Relaxed structures from a DFT study of interstitial C in GaAlAs2 (P-4m2)

They can include metastable forms and reference structures, such as a clean host or a free molecule. Learned potentials proposed many of the starting structures, and made any amorphous part.

A periodic cell (12 Al, 24 As, 1 C and 12 Ga atoms, charge +1, net moment 1 μB), relaxed in DD-RSH-CAM:
49
Lattice="-4.0142 -8.0284 -5.6691 4.0142 -8.0284 5.6691 -8.0284 4.0142 5.6691" pbc="T T T"
Al -6.003 -6.022 -2.908
C -2.019 -8.02 -2.48
As -2.014 -11.822 -1.51
As -6.02 -8.055 -1.525
As -2.006 -4.213 -1.542
As -6.003 -4.03 -1.512
As -2.01 -8.033 -0.688
Ga -7.997 -4.021 -0.089
Ga -3.998 -4.04 -0.097
Ga -4.326 -8.097 0.22
As -0.049 -14.027 1.289
As -7.99 -6.034 1.315
As -7.956 -1.99 1.283
As -0.076 -2.048 1.267
As 0.032 -10.075 1.441
As -4.03 -5.977 1.428
As -4.005 -2.049 1.352
As -4.064 -10.146 1.502
As 0.038 -5.905 1.494
Al -10.08 -5.871 2.549
Al -10.014 -2.142 2.542
Al -1.996 -10.028 2.817
Al -6.063 -6.022 2.815
Al -2.011 -6.021 2.83
Al -6.01 -2.001 2.754
Al -2.006 -2.049 2.759
Al -6.085 -10.073 2.86
As 1.997 -8.016 4.142
As -6.015 -0.002 4.147
As -6.031 -12.087 4.215
As -6.025 -8.023 4.191
As -1.98 -8.028 4.195
As -6.005 -3.997 4.185
As -2.026 -4.008 4.209
Ga -8.036 -0.044 5.54
Ga -8.046 -7.976 5.575
Ga -3.998 -7.993 5.591
Ga 0.03 -8.049 5.618
Ga 0.006 -4.016 5.599
Ga -4.019 -0.016 5.582
Ga -4.015 -4.015 5.656
Ga -7.721 -3.949 5.904
As 0.027 -6.027 7.018
As -4.017 -6.03 7.06
As -4.02 -1.988 7.052
Al -1.984 -6.018 8.427
Al -5.983 -6.101 8.513
Al -5.971 -1.89 8.528
Ga -4.057 -4.018 11.255

A periodic cell (12 Al, 24 As, 1 C and 12 Ga atoms, net moment 2 μB), relaxed in DD-RSH-CAM:
49
Lattice="-4.0142 -8.0284 -5.6691 4.0142 -8.0284 5.6691 -8.0284 4.0142 5.6691" pbc="T T T"
Al -6 -6.016 -2.907
C -2.015 -8.034 -2.571
As -2.013 -11.824 -1.528
As -5.981 -8.05 -1.522
As -1.998 -4.241 -1.536
As -5.999 -4.016 -1.511
As -2.014 -8.116 -0.726
Ga -4 -12.001 -0.066
Ga -7.99 -4.027 -0.079
Ga -3.99 -4.036 -0.085
Ga -4.251 -8.022 0.215
As -0.065 -14.01 1.269
As -7.975 -6.064 1.294
As -0.069 -2.073 1.259
As -7.975 -1.982 1.28
As -4.003 -2.034 1.362
As -4.076 -10.095 1.497
As 0.07 -10.088 1.48
As -4.063 -5.939 1.475
As 0.048 -5.934 1.495
Al -10.055 -5.871 2.531
Al -10.047 -2.168 2.543
Al -1.993 -10.023 2.799
Al -6.08 -5.998 2.837
Al -2.009 -6.001 2.819
Al -6.025 -2.008 2.753
Al -1.989 -2.042 2.76
Al -6.081 -10.076 2.864
As 1.996 -8.025 4.144
As -6.008 -0.007 4.147
As -6.034 -12.088 4.229
As -6.035 -8.021 4.195
As -1.978 -8.016 4.183
As -6.046 -3.986 4.217
As -2.028 -3.999 4.218
Ga -8.034 -0.075 5.547
Ga -8.063 -7.957 5.58
Ga -3.995 -7.992 5.582
Ga 0.026 -8.035 5.62
Ga 3.963 -8.041 5.603
Ga -3.986 -0.033 5.56
Ga -4.032 -4.018 5.654
Ga -7.809 -3.987 5.905
As 0.029 -6.004 7.015
As -4.017 -6.035 7.068
As -4.02 -1.993 7.053
Al -1.98 -6.015 8.429
Al -5.973 -6.133 8.543
Al -5.974 -1.894 8.535

A periodic cell (12 Al, 24 As, 1 C and 12 Ga atoms, charge -1, net moment 1 μB), relaxed in DD-RSH-CAM:
49
Lattice="-4.0142 -8.0284 -5.6691 4.0142 -8.0284 5.6691 -8.0284 4.0142 5.6691" pbc="T T T"
Ga -4.045 -7.9 -5.429
C -4.056 -6.654 -3.88
Al -2.295 -6.301 -2.953
Al -2.078 -10.085 -2.91
Al -5.771 -6.35 -2.89
As -2.027 -4.154 -1.583
As -2.04 -12.07 -1.54
As -6.021 -4.219 -1.517
As -6.069 -8.224 -1.373
As -2.008 -8.145 -1.414
Ga -8.008 -4.074 -0.06
Ga -4.001 -4.058 -0.115
Ga -0.065 -4.017 -0.082
Ga -4.024 -8.148 0.001
As 0.052 -9.819 1.332
As -3.967 -6.057 1.324
As -3.978 -10.145 1.435
As -8.061 -6.075 1.394
As 0.009 -5.959 1.408
As -8.177 -2.098 1.409
As -4.048 -2.086 1.381
As -0.07 -2.052 1.364
As -0.035 -12.741 1.617
Al -5.978 -5.996 2.689
Al -1.922 -10.198 2.782
Al -6.01 -10.128 2.81
Al -2.009 -6.141 2.809
Al -2.038 -2.149 2.824
Al -6.091 -2.034 2.754
As -5.876 -8.006 4.033
As -2.002 -8.171 4.209
As -1.974 -4.15 4.237
As -6.005 -4.029 4.163
As -6.044 -0.045 4.2
As -6.096 -12.058 4.303
As 2.058 -8.077 4.286
Ga -7.933 -7.617 5.233
Ga 0.004 -8.081 5.649
Ga -4.005 -4.09 5.627
Ga -8.006 -3.859 5.595
Ga -4.014 -8.108 5.661
Ga 0.056 -4.123 5.687
Ga -4.066 -0.085 5.679
As -3.972 -6.082 7.074
As 0.115 -6.117 7.138
As -4.02 -2.102 7.085
Al -5.997 -6.061 8.477
Al -1.958 -6.028 8.515
Al -6.013 -2.099 8.496

A periodic cell (12 Al, 24 As, 1 C and 12 Ga atoms, charge -2), relaxed in DD-RSH-CAM:
49
Lattice="-4.0142 -8.0284 -5.6691 4.0142 -8.0284 5.6691 -8.0284 4.0142 5.6691" pbc="T T T"
Ga -4.07 -7.916 -5.434
C -4.052 -6.757 -3.863
Al -5.749 -6.315 -2.979
Al -2.341 -6.218 -3.027
Al -2.078 -10.034 -2.89
As -2.059 -12.05 -1.574
As -6.019 -4.236 -1.498
As -1.988 -4.16 -1.521
As -6.067 -8.176 -1.387
As -1.998 -8.068 -1.438
Ga -3.988 -4.054 -0.1
Ga -4.009 -8.137 -0.02
Ga -7.996 -4.062 -0.041
Ga -0.063 -4.009 -0.029
As 0.066 -9.828 1.325
As -3.968 -6.059 1.338
As -3.966 -10.142 1.419
As -8.069 -6.071 1.404
As 0.02 -5.973 1.422
As -8.178 -2.08 1.416
As -4.051 -2.076 1.392
As -0.066 -2.05 1.388
As -0.01 -12.74 1.633
Al -5.984 -6.005 2.699
Al -1.896 -10.253 2.757
Al -5.993 -10.132 2.807
Al -2.005 -6.148 2.814
Al -2.038 -2.122 2.839
Al -6.096 -2.022 2.763
As -5.909 -8.015 4.042
As -2.008 -8.196 4.185
As -1.983 -4.144 4.235
As -6.008 -4.028 4.167
As -6.046 -0.039 4.221
As -6.089 -12.063 4.303
As 2.054 -8.099 4.267
Ga -7.985 -7.663 5.259
Ga -4.019 -8.114 5.646
Ga -0.003 -8.087 5.631
Ga -4.009 -4.096 5.635
Ga -8.021 -3.867 5.598
Ga 0.059 -4.12 5.674
Ga -4.049 -0.081 5.681
As -3.974 -6.095 7.075
As 0.104 -6.118 7.114
As -4.013 -2.102 7.089
Al -6.007 -6.112 8.479
Al -1.953 -6.031 8.514
Al -6.009 -2.103 8.503

A periodic cell (12 Al, 24 As, 1 C and 12 Ga atoms, charge +4), relaxed in DD-RSH-CAM:
49
Lattice="-4.0142 -8.0284 -5.6691 4.0142 -8.0284 5.6691 -8.0284 4.0142 5.6691" pbc="T T T"
Al -2.283 -10.21 -2.993
Al -6.064 -5.987 -2.92
As -2.023 -4.293 -1.556
As -6.012 -8.017 -1.545
As -6.018 -4.014 -1.474
As -2.023 -12.033 -1.414
As -1.881 -8.203 -1.01
Ga -3.992 -4.031 -0.104
Ga -8.027 -3.819 -0.146
Ga -4.216 -7.997 0.094
As -0.155 -2.073 1.247
As -0.075 -14.099 1.342
As -4.037 -2.028 1.349
As -7.949 -1.835 1.31
As -4.001 -10.048 1.403
As -4.089 -5.955 1.415
As -0.04 -6.013 1.443
As 0.02 -10.143 1.479
As -8.18 -5.295 1.863
Al -9.997 -2.3 2.514
Al -2.062 -2.042 2.748
Al -5.991 -9.994 2.809
Al -2.014 -10.025 2.813
Al -2.059 -6.008 2.813
Al 1.975 -6.03 2.821
Al -6.008 -1.958 2.762
C -9.469 -4.244 2.853
Al -5.974 -5.928 2.974
As -6.044 -11.995 4.195
As 1.981 -8.08 4.163
As -6.027 -7.995 4.221
As -1.987 -7.998 4.19
As -2.03 -3.991 4.201
As -6.076 0.067 4.173
As -5.933 -3.895 4.277
Ga -4.039 -0.324 5.378
Ga -8.006 -8.062 5.626
Ga 0.009 -8.054 5.599
Ga -3.977 -7.887 5.579
Ga -0.044 -4.014 5.617
Ga -8.09 -0.119 5.558
Ga -3.941 -3.961 5.705
Ga -7.715 -4.077 5.887
As -0.008 -6.018 7.016
As -4.022 -5.963 7.105
As -4.015 -1.939 7.148
Al -1.975 -5.967 8.428
Al -5.99 -6.176 8.516
Ga -4.051 -4.043 11.227

A periodic cell (12 Al, 24 As, 1 C and 12 Ga atoms, charge +3, net moment 1 μB), relaxed in DD-RSH-CAM:
49
Lattice="-4.0142 -8.0284 -5.6691 4.0142 -8.0284 5.6691 -8.0284 4.0142 5.6691" pbc="T T T"
Al -2.29 -10.229 -3.002
Al -6.042 -5.988 -2.935
As -6.024 -8.018 -1.553
As -2.029 -4.293 -1.556
As -6.012 -4.037 -1.494
As -2.016 -12.04 -1.415
As -1.884 -8.196 -1.013
Ga -8.03 -3.817 -0.166
Ga -4.004 -4.049 -0.087
Ga -4.241 -8.025 0.106
As -0.166 -2.067 1.236
As -0.032 -14.112 1.335
As -4.033 -2.028 1.326
As -7.945 -1.848 1.283
As -4.005 -10.072 1.405
As -4.101 -5.983 1.425
As -0.03 -5.989 1.448
As 0.02 -10.137 1.477
As -8.189 -5.311 1.842
Al -9.969 -2.287 2.529
Al -2.07 -2.054 2.748
Al -6.008 -1.958 2.744
Al -5.987 -9.97 2.828
Al -2.016 -10.022 2.828
Al -2.06 -6.016 2.82
Al 1.974 -6.036 2.843
C -9.46 -4.274 2.867
Al -5.997 -5.913 2.983
As -6.048 -11.997 4.175
As 1.978 -8.104 4.159
As -6.02 -7.979 4.226
As -1.996 -8.007 4.179
As -2.017 -3.998 4.205
As -6.075 0.058 4.161
As -5.942 -3.874 4.279
Ga -4.049 -0.315 5.382
Ga -8 -8.047 5.644
Ga 0.002 -8.035 5.606
Ga -3.979 -7.868 5.592
Ga -0.035 -4.028 5.632
Ga -8.091 -0.108 5.556
Ga -3.948 -3.936 5.704
Ga -7.709 -4.056 5.91
As -0.006 -6.037 7.023
As -4.011 -5.948 7.083
As -4.014 -1.925 7.158
Al -1.981 -5.954 8.433
Al -5.979 -6.164 8.51
Ga -4.058 -4.024 11.227

A periodic cell (12 Al, 24 As and 12 Ga atoms), relaxed in HSE06:
48
Lattice="-4.0142 -8.0284 -5.6691 4.0142 -8.0284 5.6691 -8.0284 4.0142 5.6691" pbc="T T T"
Al -6.026 -6.034 -2.832
Al -2.008 -6.039 -2.833
As -2.013 -12.051 -1.425
As -6.022 -8.043 -1.426
As -2.023 -8.042 -1.418
As -6.029 -4.028 -1.422
As -2.015 -4.033 -1.424
Ga -0.006 -12.056 0.002
Ga -4.033 -8.042 0.018
Ga -0.007 -8.042 -0.001
Ga -8.034 -4.034 0.01
Ga -4.021 -4.025 0.004
Ga -0.008 -4.028 0.004
Ga -0.005 -0.013 0.001
As -0.004 -14.063 1.424
As -4.016 -10.054 1.423
As -0.003 -10.049 1.421
As -8.031 -6.054 1.414
As -4.02 -6.031 1.425
As -0.004 -6.037 1.422
As -8.032 -2.016 1.417
As -4.021 -2.02 1.427
As 0.001 -2.02 1.425
Al -6.023 -10.051 2.837
Al 2.002 -10.051 2.84
Al -2.009 -10.049 2.837
Al -10.032 -6.03 2.836
Al -6.028 -6.033 2.836
Al -2.011 -6.033 2.836
Al 2.002 -6.034 2.839
Al -6.027 -2.019 2.84
Al -2.01 -2.022 2.836
As -6.024 -12.058 4.248
As -6.028 -8.042 4.242
As -2.012 -8.041 4.243
As 2 -8.043 4.245
As -2.014 -4.027 4.246
As -6.03 -0.011 4.247
As -6.02 -4.028 4.25
Ga -4.02 -8.036 5.668
Ga -0.006 -8.044 5.672
Ga -4.015 -4.021 5.681
Ga -0.007 -4.031 5.672
Ga -4.018 -0.028 5.657
As -4.021 -6.032 7.094
As -0.005 -6.038 7.093
As -4.019 -2.012 7.099
Al -2.011 -6.034 8.505

A periodic cell (12 Al, 24 As, 1 C and 12 Ga atoms, net moment 2 μB), relaxed in HSE06:
49
Lattice="-4.0142 -8.0284 -5.6691 4.0142 -8.0284 5.6691 -8.0284 4.0142 5.6691" pbc="T T T"
C -4.025 -6.008 -3.127
Al -2.037 -9.953 -2.83
Al -5.877 -6.012 -2.553
Al -2.173 -6.002 -2.558
As -2.082 -11.982 -1.5
As -6.048 -8.075 -1.279
As -1.982 -8.068 -1.295
As -6.068 -3.952 -1.267
As -1.983 -3.942 -1.294
Ga -3.974 -12.062 0.077
Ga -4.008 -8.055 0.083
Ga 0.026 -8.055 0.087
Ga -8.066 -8.047 0.082
Ga -8.092 -3.969 0.108
Ga -4.013 -3.953 0.076
Ga 0.019 -3.981 0.089
As -0.075 -14.057 0.698
As -3.983 -5.998 1.438
As -3.985 -10.056 1.493
As 0.003 -10.097 1.451
As -8.046 -6.011 1.465
As -0.002 -6.022 1.467
As -8.219 -1.985 1.55
As -4.067 -1.988 1.532
As -0.041 -1.953 1.47
Al -5.992 -5.972 2.814
Al -1.99 -10.053 2.913
Al -6.014 -10.048 2.853
Al -2.006 -6.029 2.894
Al 1.994 -6.032 2.868
Al -6.127 -2 2.898
Al -2.041 -1.988 2.917
As -5.964 -12.098 4.191
As 1.924 -8.109 4.161
As -5.95 -7.985 4.177
As -1.993 -8.036 4.316
As -6.024 -4.02 4.292
As -1.971 -4.019 4.299
As -6.032 0.011 4.294
Ga -8.034 -7.812 5.416
Ga -4.028 -8.053 5.727
Ga 0.034 -8.043 5.739
Ga -3.997 -4.018 5.694
As -3.956 -6.03 7.109
As 0.205 -6.045 7.163
As -4.026 -2.031 7.15
Al -5.996 -6.1 8.475
Al -1.886 -6.068 8.47
Ga -4.036 -4.247 11.09

A periodic cell (12 Al, 24 As, 1 C and 12 Ga atoms, net moment 2 μB), relaxed in DD-RSH-CAM:
49
Lattice="-4.0142 -8.0284 -5.6691 4.0142 -8.0284 5.6691 -8.0284 4.0142 5.6691" pbc="T T T"
C -4.026 -6.009 -3.115
Al -2.037 -9.955 -2.831
Al -5.877 -6.013 -2.555
Al -2.175 -6.002 -2.558
As -2.084 -11.984 -1.505
As -6.049 -8.077 -1.286
As -1.982 -8.07 -1.302
As -6.07 -3.951 -1.274
As -1.982 -3.94 -1.301
Ga -3.974 -12.062 0.077
Ga -4.009 -8.056 0.081
Ga 0.027 -8.056 0.088
Ga -8.095 -3.966 0.108
Ga -4.013 -3.952 0.073
Ga 0.019 -3.981 0.09
As -0.072 -14.057 0.708
As -3.981 -5.997 1.44
As -3.986 -10.055 1.498
As 0.004 -10.099 1.458
As -8.048 -6.01 1.468
As -0.005 -6.023 1.472
As -4.073 -1.989 1.538
As -0.042 -1.951 1.477
As -8.225 -1.984 1.556
Al -5.992 -5.973 2.81
Al -1.99 -10.054 2.911
Al -6.015 -10.047 2.854
Al -2.007 -6.03 2.895
Al 1.994 -6.032 2.867
Al -6.133 -1.999 2.899
Al -2.044 -1.989 2.914
As -5.964 -12.099 4.184
As 1.921 -8.108 4.154
As -5.949 -7.985 4.17
As -1.993 -8.039 4.309
As -6.025 -4.022 4.284
As -1.97 -4.018 4.293
As -6.033 0.014 4.287
Ga -8.034 -7.813 5.416
Ga -4.028 -8.054 5.725
Ga 0.035 -8.045 5.739
Ga -3.997 -4.018 5.691
Ga -4.053 -0.02 5.75
As -3.954 -6.03 7.113
As 0.211 -6.046 7.167
As -4.026 -2.032 7.156
Al -5.993 -6.099 8.473
Al -1.882 -6.067 8.465
Ga -4.037 -4.246 11.09
